Relaxed structures from a DFT study of the gas-phase ligand exchange Nb(CH3)3Cl2 + AlH3 → NbH(CH3)2Cl2 + AlH2(CH3)

They can include metastable forms and fragments. Learned potentials proposed many of the starting structures.

A free molecule (2 C, 2 Cl, 7 H and 1 Nb atoms, singlet), relaxed in ωB97X-D3(BJ):
12
pbc="F F F"
Nb -0.078 -0.073 0.593
C 1.846 0.3 -0.203
H 2.571 0.326 0.631
H 1.862 1.272 -0.723
H 2.132 -0.502 -0.903
C -1.724 -0.187 -0.73
H -1.846 0.766 -1.271
H -1.579 -1.008 -1.45
H -2.636 -0.384 -0.138
Cl 0.213 -2.35 0.729
Cl -0.463 2.117 1.181
H -0.299 -0.278 2.282

The products' complex (1 Al, 3 C, 2 Cl, 12 H and 1 Nb atoms, singlet), relaxed in ωB97X-D3(BJ):
19
pbc="F F F"
Nb 0.577 0.751 -0.193
C -0.432 -2.548 2.166
H 0.486 -3.125 1.957
H -0.201 -1.862 2.997
H -1.195 -3.265 2.513
C -0.218 2.736 -0.228
H -0.396 3.159 0.774
H -1.148 2.806 -0.814
H 0.574 3.32 -0.733
C 0.807 0.379 -2.273
H 1.336 -0.529 -2.594
H -0.214 0.358 -2.699
H 1.333 1.273 -2.658
Cl 2.747 1.19 0.32
Cl -1.744 0.505 0.871
Al -1.026 -1.602 0.573
H 0.721 -0.35 1.137
H -2.009 -2.285 -0.471
H 0.005 -0.911 -0.644
